Relaxed structures from a DFT study of these cases:
- bulk wurtzite AlN; stress-free
- bulk rock-salt TiN; stress-free
- a shorted capacitor of wurtzite AlN (0001) between Ti-ended TiN(111) electrodes; 8 cation planes thick, rock-salt TiN strained to fit the film, abrupt single-domain model

They can include metastable forms, forms that only their symmetry keeps from distorting, and reference structures, such as a clean host or a free molecule. Many lattices were held, and may come from another functional. Learned potentials proposed many of the starting structures, and made any amorphous part.

A periodic stack of film and electrode (8 Al, 11 N and 4 Ti atoms), relaxed in r2SCAN+rVV10 with its third lattice vector free:
23
Lattice="3.1007 0 0 -1.5503 2.6853 0 -0.0077 1.798 29.2793" pbc="T T T"
N 1.551 2.69 1.888
Al 1.551 0.899 2.479
N 1.55 0.899 4.372
Al 1.55 2.688 4.965
N 1.55 2.69 6.858
Al 1.55 0.9 7.451
N 1.55 0.903 9.343
Al 1.55 2.693 9.935
N 1.551 2.693 11.828
Al 1.551 0.902 12.42
N 1.552 0.901 14.314
Al 1.552 2.69 14.906
N 1.552 2.688 16.808
Al 0.002 1.793 17.438
Ti 1.555 2.684 19.703
N -0.001 3.579 20.822
Ti 0.001 1.789 21.986
N 1.547 2.687 23.202
Ti -0.011 3.579 24.408
N -0.01 1.796 25.619
Ti 1.537 2.695 26.656
N 1.545 2.695 28.69
Al -0.006 1.801 29.273
